Relaxed point defects in Zr7N8 (P-1)

Each is one defect in a periodic cell, named by the atoms that it adds and removes. Nearby atoms may have rearranged, and its site needn't be the most stable one. Unless it was free, the lattice is the bulk crystal's, which may come from another functional.

One interstitial S atom (N40SZr35), relaxed in r2SCAN with the lattice free:
76
Lattice="4.6674 -5.8777 6.1855 7.486 0.3011 -6.1953 8.3398 5.2004 6.1872" pbc="T T T"
N 8.514 -0.558 -4.319
Zr 9.316 1.49 -3.874
Zr 9.519 -1.246 -2.386
S 6.484 -0.042 -2.007
N 10.165 0.835 -1.892
Zr 11.172 2.84 -1.605
N 7.752 -0.832 -1.11
Zr 8.276 1.444 -0.838
N 10.306 -2.105 -0.415
Zr 11.192 -0.025 -0.028
Zr 5.511 0.005 0.215
N 7.475 -3.5 0.382
N 13.063 -3.509 0.394
N 12.101 2.031 0.378
N 6.486 2.068 0.422
Zr 2.867 -1.479 0.794
Zr 8.533 -1.443 0.841
Zr 14.095 -1.448 0.804
Zr 13.13 4.075 0.801
N 14.852 0.627 1.037
N 9.266 0.655 1.05
N 10.227 -4.908 1.059
N 3.635 0.677 1.075
Zr 5.61 -2.901 1.578
Zr 11.224 -2.878 1.576
Zr 15.86 2.617 1.583
Zr 10.251 2.659 1.57
N 12.217 -0.88 1.846
N 6.616 -0.875 1.883
Zr 8.343 -4.37 2.281
Zr 12.987 1.15 2.307
Zr 7.442 1.18 2.339
N 13.911 3.085 2.603
N 3.726 -2.344 2.67
N 9.289 -2.334 2.689
N 14.897 -2.343 2.68
N 8.341 3.219 2.697
N 12.201 -3.471 3.43
N 6.547 -3.554 3.473
N 16.812 1.939 3.467
N 5.605 1.993 3.48
N 11.21 2 3.483
Zr 7.465 -1.515 3.845
Zr 13.105 -1.539 3.841
Zr 12.151 3.998 3.857
N 9.065 -4.915 4.228
N 8.289 0.516 4.304
N 13.879 0.497 4.284
Zr 4.65 -3.029 4.594
Zr 10.224 -2.95 4.581
Zr 14.861 2.402 4.581
Zr 9.277 2.52 4.573
N 5.634 -1.003 5.107
N 11.217 -1.026 5.105
N 16.83 -1.045 5.107
N 10.278 4.521 5.112
Zr 7.345 -4.464 5.338
Zr 17.598 1.049 5.338
Zr 6.395 1.087 5.347
Zr 11.982 1.052 5.357
N 8.386 -2.394 5.786
N 13.976 -2.448 5.767
N 7.435 3.132 5.783
N 13.028 3.114 5.792
Zr 14.893 -0.374 6.173
Zr 20.481 -0.377 6.179
Zr 9.299 -0.325 6.166
N 10.211 1.714 6.579
Zr 12.206 -1.782 7.014
N 12.975 0.313 7.236
Zr 9.33 -3.157 7.793
N 10.317 -1.191 8.064
N 15.939 -1.22 8.075
Zr 11.137 0.815 8.512
Zr 11.197 -1.861 10.039
N 12.001 0.166 10.491
